Relaxed structures from a DFT study of BCl3 adsorbed on bare RuAl(110)

They can include metastable forms and reference structures, such as a clean host or a free molecule. Learned potentials proposed many of the starting structures, and made any amorphous part.

A slab (Al32BCl3Ru32), relaxed in r2SCAN+rVV10 with the first 32 atoms held:
68
Lattice="11.9071 0 0 -5.9535 8.4196 0 0 0 27" pbc="T T F"
Al 1.488 0 5
Al 4.465 0 5
Al 7.442 0 5
Al 10.419 0 5
Ru 0 2.105 5
Ru 2.977 2.105 5
Ru 5.954 2.105 5
Ru 8.93 2.105 5
Al -1.488 4.21 5
Al 1.488 4.21 5
Al 4.465 4.21 5
Al 7.442 4.21 5
Ru -2.977 6.315 5
Ru 0 6.315 5
Ru 2.977 6.315 5
Ru 5.954 6.315 5
Ru 0 0 7.105
Ru 2.977 0 7.105
Ru 5.954 0 7.105
Ru 8.93 0 7.105
Al -1.488 2.105 7.105
Al 1.488 2.105 7.105
Al 4.465 2.105 7.105
Al 7.442 2.105 7.105
Ru -2.977 4.21 7.105
Ru 0 4.21 7.105
Ru 2.977 4.21 7.105
Ru 5.954 4.21 7.105
Al -4.465 6.315 7.105
Al -1.488 6.315 7.105
Al 1.488 6.315 7.105
Al 4.465 6.315 7.105
Ru 0.002 2.098 9.186
Ru 2.979 2.113 9.204
Ru 5.948 2.114 9.208
Ru 8.933 2.101 9.179
Al -1.487 4.203 9.206
Al 1.486 4.202 9.193
Al 4.467 4.216 9.233
Al 7.443 4.213 9.197
Ru -2.979 6.314 9.18
Ru -0.001 6.313 9.176
Ru 2.979 6.304 9.195
Ru 5.952 6.307 9.193
Al -4.455 8.417 9.183
Al -1.49 8.411 9.226
Al 1.479 8.418 9.185
Al 4.466 8.419 9.185
Al 4.447 2.16 11.245
Al -1.485 6.249 11.246
Al 1.459 6.353 11.245
Al 4.472 6.368 11.245
Ru 0.02 0.005 11.271
Ru 8.916 0.017 11.268
Al -1.483 2.103 11.292
Al 1.491 2.085 11.274
Al 7.439 2.092 11.253
Ru 0.031 4.201 11.276
Ru 8.912 4.193 11.277
Al -4.433 6.337 11.264
Ru 2.952 4.201 11.426
Ru 5.968 4.279 11.433
Ru -2.968 8.383 11.355
Ru -0.016 8.391 11.353
B 4.46 4.256 12.871
Cl 4.474 0.699 13.191
Cl 5.934 3.77 13.913
Cl 3.017 4.735 13.935

A slab (Al32BCl3Ru32), relaxed in r2SCAN+rVV10 with the first 32 atoms held:
68
Lattice="11.9071 0 0 -5.9535 8.4196 0 0 0 27" pbc="T T F"
Al 1.488 0 5
Al 4.465 0 5
Al 7.442 0 5
Al 10.419 0 5
Ru 0 2.105 5
Ru 2.977 2.105 5
Ru 5.954 2.105 5
Ru 8.93 2.105 5
Al -1.488 4.21 5
Al 1.488 4.21 5
Al 4.465 4.21 5
Al 7.442 4.21 5
Ru -2.977 6.315 5
Ru 0 6.315 5
Ru 2.977 6.315 5
Ru 5.954 6.315 5
Ru 0 0 7.105
Ru 2.977 0 7.105
Ru 5.954 0 7.105
Ru 8.93 0 7.105
Al -1.488 2.105 7.105
Al 1.488 2.105 7.105
Al 4.465 2.105 7.105
Al 7.442 2.105 7.105
Ru -2.977 4.21 7.105
Ru 0 4.21 7.105
Ru 2.977 4.21 7.105
Ru 5.954 4.21 7.105
Al -4.465 6.315 7.105
Al -1.488 6.315 7.105
Al 1.488 6.315 7.105
Al 4.465 6.315 7.105
Al 1.492 0.007 9.192
Al 4.464 0.007 9.206
Ru -0.002 2.096 9.205
Ru 2.975 2.112 9.186
Ru 5.951 2.108 9.179
Ru 8.936 2.096 9.209
Al -1.486 4.218 9.227
Al 1.478 4.212 9.183
Al 4.464 4.21 9.185
Al 7.452 4.212 9.184
Ru -2.975 6.316 9.175
Ru 0.002 6.315 9.18
Ru 2.978 6.322 9.193
Ru 5.952 6.324 9.195
Al 1.488 8.416 9.197
Al 4.463 8.413 9.233
Al 10.437 2.05 11.245
Al -4.435 6.276 11.244
Al 4.457 6.261 11.243
Al -1.492 6.379 11.245
Ru 2.946 0.007 11.276
Ru 5.972 0.015 11.277
Al 1.486 2.124 11.276
Al 4.461 2.105 11.291
Al 7.444 2.116 11.253
Ru 2.957 4.204 11.271
Ru 5.968 4.193 11.268
Al 1.458 6.292 11.265
Ru 0.024 0.009 11.426
Ru -2.963 4.238 11.353
Ru -0.009 4.245 11.355
Ru 2.964 8.35 11.432
B 4.475 8.366 12.87
Cl -1.498 3.517 13.191
Cl 8.963 0.445 13.912
Cl 5.914 7.857 13.93

A slab (Al32BCl3Ru32), relaxed in r2SCAN+rVV10 with the first 32 atoms held:
68
Lattice="11.9071 0 0 -5.9535 8.4196 0 0 0 27" pbc="T T F"
Al 1.488 0 5
Al 4.465 0 5
Al 7.442 0 5
Al 10.419 0 5
Ru 0 2.105 5
Ru 2.977 2.105 5
Ru 5.954 2.105 5
Ru 8.93 2.105 5
Al -1.488 4.21 5
Al 1.488 4.21 5
Al 4.465 4.21 5
Al 7.442 4.21 5
Ru -2.977 6.315 5
Ru 0 6.315 5
Ru 2.977 6.315 5
Ru 5.954 6.315 5
Ru 0 0 7.105
Ru 2.977 0 7.105
Ru 5.954 0 7.105
Ru 8.93 0 7.105
Al -1.488 2.105 7.105
Al 1.488 2.105 7.105
Al 4.465 2.105 7.105
Al 7.442 2.105 7.105
Ru -2.977 4.21 7.105
Ru 0 4.21 7.105
Ru 2.977 4.21 7.105
Ru 5.954 4.21 7.105
Al -4.465 6.315 7.105
Al -1.488 6.315 7.105
Al 1.488 6.315 7.105
Al 4.465 6.315 7.105
Al 4.468 0.008 9.193
Al 7.441 0.007 9.206
Ru 0.006 2.096 9.209
Ru 2.975 2.097 9.204
Ru 5.952 2.112 9.186
Ru 8.927 2.109 9.179
Al -1.478 4.212 9.184
Al 1.49 4.218 9.227
Al 4.455 4.213 9.184
Al 7.441 4.211 9.186
Ru -2.978 6.325 9.195
Ru 0.001 6.316 9.176
Ru 2.979 6.315 9.18
Ru 5.955 6.323 9.193
Al -4.466 8.413 9.233
Al 4.464 8.416 9.196
Al 1.508 2.05 11.245
Al -1.458 6.277 11.245
Al 7.434 6.261 11.243
Al 1.484 6.38 11.245
Ru 5.923 0.009 11.276
Ru 8.949 0.016 11.277
Al -1.486 2.117 11.253
Al 4.462 2.125 11.276
Al 7.438 2.107 11.292
Ru -2.962 4.193 11.268
Ru 5.934 4.204 11.271
Al 4.434 6.292 11.264
Ru 3.001 0.011 11.427
Ru 0.014 4.238 11.353
Ru 2.968 4.246 11.355
Ru 5.94 8.35 11.433
B -4.461 8.376 12.871
Cl 1.479 3.512 13.19
Cl 0.022 0.447 13.913
Cl -3.025 7.865 13.932

A slab (Al32BCl3Ru32), relaxed in r2SCAN+rVV10 with the first 32 atoms held:
68
Lattice="11.9071 0 0 -5.9535 8.4196 0 0 0 27" pbc="T T F"
Al 1.488 0 5
Al 4.465 0 5
Al 7.442 0 5
Al 10.419 0 5
Ru 0 2.105 5
Ru 2.977 2.105 5
Ru 5.954 2.105 5
Ru 8.93 2.105 5
Al -1.488 4.21 5
Al 1.488 4.21 5
Al 4.465 4.21 5
Al 7.442 4.21 5
Ru -2.977 6.315 5
Ru 0 6.315 5
Ru 2.977 6.315 5
Ru 5.954 6.315 5
Ru 0 0 7.105
Ru 2.977 0 7.105
Ru 5.954 0 7.105
Ru 8.93 0 7.105
Al -1.488 2.105 7.105
Al 1.488 2.105 7.105
Al 4.465 2.105 7.105
Al 7.442 2.105 7.105
Ru -2.977 4.21 7.105
Ru 0 4.21 7.105
Ru 2.977 4.21 7.105
Ru 5.954 4.21 7.105
Al -4.465 6.315 7.105
Al -1.488 6.315 7.105
Al 1.488 6.315 7.105
Al 4.465 6.315 7.105
Al 1.489 0.003 9.197
Al 10.42 0.007 9.233
Ru -0.001 2.098 9.193
Ru 2.975 2.104 9.18
Ru 5.952 2.103 9.176
Ru 8.932 2.095 9.195
Al -1.487 4.209 9.185
Al 1.499 4.207 9.183
Al 4.463 4.201 9.227
Al 7.432 4.208 9.184
Ru -2.974 6.311 9.179
Ru 0.002 6.308 9.186
Ru 2.979 6.323 9.204
Ru 5.948 6.324 9.209
Al -1.487 8.413 9.206
Al 1.485 8.412 9.193
Al 4.469 2.04 11.245
Al 7.412 2.143 11.245
Al -1.481 2.158 11.243
Al 4.446 6.369 11.245
Al 1.52 2.128 11.264
Ru 0.02 4.215 11.271
Ru 8.916 4.227 11.268
Al -1.484 6.313 11.292
Al 1.491 6.295 11.275
Al 7.439 6.303 11.253
Ru -2.995 8.404 11.277
Ru 0.031 8.411 11.276
Ru 0.014 0.07 11.433
Ru 2.985 4.173 11.355
Ru 5.939 4.181 11.352
Ru 2.952 8.41 11.426
B 10.413 0.05 12.87
Cl 4.474 4.907 13.19
Cl 8.973 0.547 13.932
Cl 5.928 7.973 13.912

A slab (Al32BCl3Ru32), relaxed in r2SCAN+rVV10 with the first 32 atoms held:
68
Lattice="11.9071 0 0 -5.9535 8.4196 0 0 0 27" pbc="T T F"
Al 1.488 0 5
Al 4.465 0 5
Al 7.442 0 5
Al 10.419 0 5
Ru 0 2.105 5
Ru 2.977 2.105 5
Ru 5.954 2.105 5
Ru 8.93 2.105 5
Al -1.488 4.21 5
Al 1.488 4.21 5
Al 4.465 4.21 5
Al 7.442 4.21 5
Ru -2.977 6.315 5
Ru 0 6.315 5
Ru 2.977 6.315 5
Ru 5.954 6.315 5
Ru 0 0 7.105
Ru 2.977 0 7.105
Ru 5.954 0 7.105
Ru 8.93 0 7.105
Al -1.488 2.105 7.105
Al 1.488 2.105 7.105
Al 4.465 2.105 7.105
Al 7.442 2.105 7.105
Ru -2.977 4.21 7.105
Ru 0 4.21 7.105
Ru 2.977 4.21 7.105
Ru 5.954 4.21 7.105
Al -4.465 6.315 7.105
Al -1.488 6.315 7.105
Al 1.488 6.315 7.105
Al 4.465 6.315 7.105
Al 7.443 -0.001 9.186
Ru 0.002 2.114 9.205
Ru 2.971 2.114 9.209
Ru 5.957 2.101 9.179
Ru 8.932 2.098 9.186
Al -1.492 4.203 9.192
Al 1.49 4.216 9.233
Al 4.466 4.213 9.196
Al 7.444 4.203 9.206
Ru -2.978 6.313 9.176
Ru 0.002 6.305 9.195
Ru 2.976 6.307 9.193
Ru 5.951 6.314 9.18
Al -4.467 8.411 9.227
Al -1.498 8.418 9.184
Al 4.475 8.417 9.183
Al 1.469 2.16 11.246
Al 7.446 6.25 11.245
Al -1.518 6.353 11.245
Al 1.496 6.368 11.244
Ru 5.939 0.017 11.269
Ru 8.951 0.005 11.271
Al 4.463 2.093 11.253
Al 7.447 2.104 11.291
Al 10.421 2.086 11.275
Ru -2.946 4.202 11.276
Ru 5.935 4.194 11.276
Al 4.497 6.338 11.265
Ru -0.024 4.2 11.426
Ru 2.99 4.279 11.433
Ru -2.991 8.391 11.352
Ru 5.962 8.384 11.355
B 1.48 4.262 12.87
Cl 1.499 0.694 13.19
Cl 2.947 3.765 13.912
Cl 0.041 4.765 13.931

A slab (Al32BCl3Ru32), relaxed in r2SCAN+rVV10 with the first 32 atoms held:
68
Lattice="11.9071 0 0 -5.9535 8.4196 0 0 0 27" pbc="T T F"
Al 1.488 0 5
Al 4.465 0 5
Al 7.442 0 5
Al 10.419 0 5
Ru 0 2.105 5
Ru 2.977 2.105 5
Ru 5.954 2.105 5
Ru 8.93 2.105 5
Al -1.488 4.21 5
Al 1.488 4.21 5
Al 4.465 4.21 5
Al 7.442 4.21 5
Ru -2.977 6.315 5
Ru 0 6.315 5
Ru 2.977 6.315 5
Ru 5.954 6.315 5
Ru 0 0 7.105
Ru 2.977 0 7.105
Ru 5.954 0 7.105
Ru 8.93 0 7.105
Al -1.488 2.105 7.105
Al 1.488 2.105 7.105
Al 4.465 2.105 7.105
Al 7.442 2.105 7.105
Ru -2.977 4.21 7.105
Ru 0 4.21 7.105
Ru 2.977 4.21 7.105
Ru 5.954 4.21 7.105
Al -4.465 6.315 7.105
Al -1.488 6.315 7.105
Al 1.488 6.315 7.105
Al 4.465 6.315 7.105
Al 1.481 0.001 9.209
Al 4.465 0 9.184
Al 7.449 -0.001 9.21
Al 10.419 0 9.236
Ru 0.003 2.096 9.191
Ru 2.98 2.103 9.189
Ru 5.95 2.101 9.189
Ru 8.926 2.095 9.191
Al -1.488 4.205 9.185
Al 1.488 4.21 9.184
Al 4.465 4.215 9.185
Al 7.442 4.21 9.184
Ru -2.973 6.318 9.19
Ru -0.004 6.317 9.189
Ru 2.973 6.324 9.191
Ru 5.958 6.325 9.191
Al -1.489 2.118 11.249
Al 4.466 6.302 11.249
Ru 3 0 11.278
Ru 5.931 0.001 11.279
Al 1.493 2.101 11.27
Al 4.465 2.115 11.291
Al 7.438 2.105 11.275
Ru -2.979 4.215 11.277
Ru 0.006 4.214 11.282
Ru 2.971 4.206 11.281
Ru 5.956 4.206 11.277
Al -4.461 6.315 11.275
Al -1.488 6.305 11.292
Al 1.484 6.319 11.271
Ru 0.007 0 11.378
Ru 8.923 0 11.378
Cl 0.035 0 13.929
Cl 8.897 0.001 13.929
B 10.42 0.002 14.794
Cl 10.42 0.006 16.523

A slab (Al32BCl3Ru32), relaxed in rev-vdW-DF2 with the first 32 atoms held:
68
Lattice="11.9714 0 0 -5.9857 8.465 0 0 0 27.1458" pbc="T T F"
Al 1.496 0 5.027
Al 4.489 0 5.027
Al 7.482 0 5.027
Al 10.475 0 5.027
Ru 0 2.116 5.027
Ru 2.993 2.116 5.027
Ru 5.986 2.116 5.027
Ru 8.978 2.116 5.027
Al -1.496 4.233 5.027
Al 1.496 4.233 5.027
Al 4.489 4.233 5.027
Al 7.482 4.233 5.027
Ru -2.993 6.349 5.027
Ru 0 6.349 5.027
Ru 2.993 6.349 5.027
Ru 5.986 6.349 5.027
Ru 0 0 7.143
Ru 2.993 0 7.143
Ru 5.986 0 7.143
Ru 8.978 0 7.143
Al -1.496 2.116 7.143
Al 1.496 2.116 7.143
Al 4.489 2.116 7.143
Al 7.482 2.116 7.143
Ru -2.993 4.233 7.143
Ru 0 4.233 7.143
Ru 2.993 4.233 7.143
Ru 5.986 4.233 7.143
Al -4.489 6.349 7.143
Al -1.496 6.349 7.143
Al 1.496 6.349 7.143
Al 4.489 6.349 7.143
Al 4.489 0 9.225
Ru 0.003 2.107 9.239
Ru 2.996 2.113 9.238
Ru 5.983 2.112 9.238
Ru 8.975 2.106 9.24
Al -1.497 4.228 9.229
Al 1.497 4.233 9.226
Al 4.489 4.237 9.228
Al 7.482 4.233 9.226
Ru -2.99 6.353 9.238
Ru -0.003 6.352 9.238
Ru 2.99 6.358 9.239
Ru 5.99 6.359 9.239
Al 1.487 0.001 9.253
Al 10.475 0 9.278
Al 1.506 8.464 9.254
Ru 3.018 0 11.32
Ru 5.961 0 11.321
Al -1.497 2.133 11.327
Ru -2.997 4.238 11.32
Ru 0.007 4.237 11.323
Ru 2.986 4.228 11.323
Ru 5.99 4.227 11.32
Al 4.49 6.331 11.327
Ru 0.005 0.001 11.42
Al 1.5 2.113 11.352
Al 4.49 2.127 11.375
Al 7.479 2.115 11.356
Al -4.486 6.35 11.356
Al -1.497 6.338 11.376
Al 1.493 6.352 11.352
Ru 2.988 8.464 11.42
Cl 8.945 0 13.98
Cl -5.953 8.461 13.979
B 4.489 8.457 14.85
Cl 4.489 8.441 16.586

A slab (Al32BCl3Ru32), relaxed in vdW-DF2 with the first 32 atoms held:
68
Lattice="12.2309 0 0 -6.1155 8.6486 0 0 0 27.7344" pbc="T T F"
Al 1.528 0 5.136
Al 4.586 0 5.136
Al 7.644 0 5.136
Al 10.702 0 5.136
Ru 0 2.162 5.136
Ru 3.058 2.162 5.136
Ru 6.116 2.162 5.136
Ru 9.173 2.162 5.136
Al -1.529 4.324 5.136
Al 1.529 4.324 5.136
Al 4.586 4.324 5.136
Al 7.644 4.324 5.136
Ru -3.058 6.487 5.136
Ru 0 6.487 5.136
Ru 3.058 6.487 5.136
Ru 6.116 6.487 5.136
Ru 0 0 7.298
Ru 3.058 0 7.298
Ru 6.116 0 7.298
Ru 9.173 0 7.298
Al -1.528 2.162 7.298
Al 1.529 2.162 7.298
Al 4.586 2.162 7.298
Al 7.644 2.162 7.298
Ru -3.058 4.324 7.298
Ru 0 4.324 7.298
Ru 3.058 4.324 7.298
Ru 6.116 4.324 7.298
Al -4.586 6.487 7.298
Al -1.528 6.487 7.298
Al 1.529 6.487 7.298
Al 4.586 6.487 7.298
Al 1.521 0.001 9.445
Al 4.587 0 9.427
Al 7.652 -0.001 9.446
Ru 0.002 2.158 9.436
Ru 3.059 2.16 9.436
Ru 6.114 2.159 9.436
Ru 9.171 2.157 9.436
Al -1.529 4.324 9.43
Al 1.529 4.324 9.428
Al 4.587 4.325 9.43
Al 7.644 4.325 9.428
Ru -3.056 6.49 9.437
Ru -0.001 6.489 9.437
Ru 3.056 6.491 9.436
Ru 6.118 6.492 9.436
Al 10.702 0 9.455
Ru -0.002 0.002 11.622
Ru 3.072 0.001 11.575
Ru 6.102 0 11.575
Ru 9.176 0 11.622
Al -1.53 2.182 11.579
Al 1.531 2.16 11.6
Al 4.587 2.17 11.615
Al 7.643 2.161 11.602
Ru 0.006 4.329 11.578
Ru 3.052 4.321 11.578
Ru 6.12 4.32 11.576
Ru 9.168 4.329 11.576
Al -4.586 6.489 11.603
Al -1.529 6.479 11.616
Al 1.528 6.489 11.601
Al 4.588 6.469 11.581
Cl 0.004 0.022 14.736
Cl 9.17 0.022 14.736
B 10.703 0.089 15.611
Cl 10.703 0.227 17.359

A slab (Al32BCl3Ru32), relaxed in rev-vdW-DF2 with the first 32 atoms held:
68
Lattice="11.9714 0 0 -5.9857 8.465 0 0 0 27.1458" pbc="T T F"
Al 1.496 0 5.027
Al 4.489 0 5.027
Al 7.482 0 5.027
Al 10.475 0 5.027
Ru 0 2.116 5.027
Ru 2.993 2.116 5.027
Ru 5.986 2.116 5.027
Ru 8.978 2.116 5.027
Al -1.496 4.233 5.027
Al 1.496 4.233 5.027
Al 4.489 4.233 5.027
Al 7.482 4.233 5.027
Ru -2.993 6.349 5.027
Ru 0 6.349 5.027
Ru 2.993 6.349 5.027
Ru 5.986 6.349 5.027
Ru 0 0 7.143
Ru 2.993 0 7.143
Ru 5.986 0 7.143
Ru 8.978 0 7.143
Al -1.496 2.116 7.143
Al 1.496 2.116 7.143
Al 4.489 2.116 7.143
Al 7.482 2.116 7.143
Ru -2.993 4.233 7.143
Ru 0 4.233 7.143
Ru 2.993 4.233 7.143
Ru 5.986 4.233 7.143
Al -4.489 6.349 7.143
Al -1.496 6.349 7.143
Al 1.496 6.349 7.143
Al 4.489 6.349 7.143
Al 1.495 0.006 9.231
Al 4.487 0.005 9.243
Ru 2.989 2.122 9.237
Ru 5.983 2.117 9.229
Al 1.483 4.235 9.232
Al 4.488 4.23 9.227
Al 7.495 4.233 9.233
Ru -2.993 6.349 9.224
Ru 0.004 6.349 9.229
Ru 2.994 6.355 9.242
Ru 5.984 6.355 9.244
Al 1.501 8.46 9.238
Ru -0.001 2.108 9.251
Ru 8.984 2.106 9.254
Al -1.494 4.242 9.268
Al 4.489 8.457 9.28
Ru 2.956 0.014 11.313
Ru 6.005 0.022 11.314
Al 7.493 2.131 11.335
Al 10.493 2.063 11.31
Ru 2.977 4.225 11.313
Ru 5.996 4.212 11.31
Al 4.483 6.291 11.316
Al 7.508 6.309 11.329
Al -1.504 6.424 11.325
Al 1.485 2.145 11.366
Al 4.483 2.115 11.379
Ru -2.97 4.265 11.394
Ru -0.017 4.279 11.395
Al 1.467 6.324 11.353
Ru 0.023 0.021 11.469
Ru 2.982 8.392 11.476
B 4.504 8.411 12.922
Cl -1.504 3.547 13.263
Cl 9.029 0.467 13.971
Cl 5.923 7.825 13.983

A slab (Al32BCl3Ru32), relaxed in vdW-DF2 with the first 32 atoms held:
68
Lattice="12.2309 0 0 -6.1155 8.6486 0 0 0 27.7344" pbc="T T F"
Al 1.528 0 5.136
Al 4.586 0 5.136
Al 7.644 0 5.136
Al 10.702 0 5.136
Ru 0 2.162 5.136
Ru 3.058 2.162 5.136
Ru 6.116 2.162 5.136
Ru 9.173 2.162 5.136
Al -1.529 4.324 5.136
Al 1.529 4.324 5.136
Al 4.586 4.324 5.136
Al 7.644 4.324 5.136
Ru -3.058 6.487 5.136
Ru 0 6.487 5.136
Ru 3.058 6.487 5.136
Ru 6.116 6.487 5.136
Ru 0 0 7.298
Ru 3.058 0 7.298
Ru 6.116 0 7.298
Ru 9.173 0 7.298
Al -1.528 2.162 7.298
Al 1.529 2.162 7.298
Al 4.586 2.162 7.298
Al 7.644 2.162 7.298
Ru -3.058 4.324 7.298
Ru 0 4.324 7.298
Ru 3.058 4.324 7.298
Ru 6.116 4.324 7.298
Al -4.586 6.487 7.298
Al -1.528 6.487 7.298
Al 1.529 6.487 7.298
Al 4.586 6.487 7.298
Al 1.529 0.005 9.426
Al 4.583 0.006 9.443
Ru 3.052 2.168 9.433
Ru 6.112 2.163 9.422
Al 1.511 4.328 9.431
Al 4.584 4.319 9.423
Al 7.662 4.324 9.434
Ru -3.056 6.486 9.415
Ru 0.004 6.488 9.424
Ru 3.058 6.494 9.434
Ru 6.113 6.495 9.445
Al 1.537 8.643 9.44
Ru 9.183 2.148 9.464
Ru -0.004 2.151 9.455
Al -1.526 4.337 9.467
Al 4.586 8.637 9.492
Al 4.572 6.404 11.537
Ru 3.002 0.014 11.56
Ru 6.142 0.026 11.559
Al 10.724 2.106 11.557
Al 1.508 2.188 11.61
Al 4.577 2.151 11.624
Al 7.656 2.171 11.568
Ru 3.04 4.305 11.56
Ru 6.122 4.293 11.556
Ru -3.034 4.372 11.635
Ru -0.015 4.39 11.634
Al 7.675 6.44 11.552
Al 1.501 6.463 11.588
Al -1.538 6.58 11.56
Ru 0.002 0.029 11.741
Ru 3.069 8.545 11.75
B 4.614 8.502 13.268
Cl -1.532 3.555 13.611
Cl 9.283 0.432 14.346
Cl 5.969 7.806 14.368
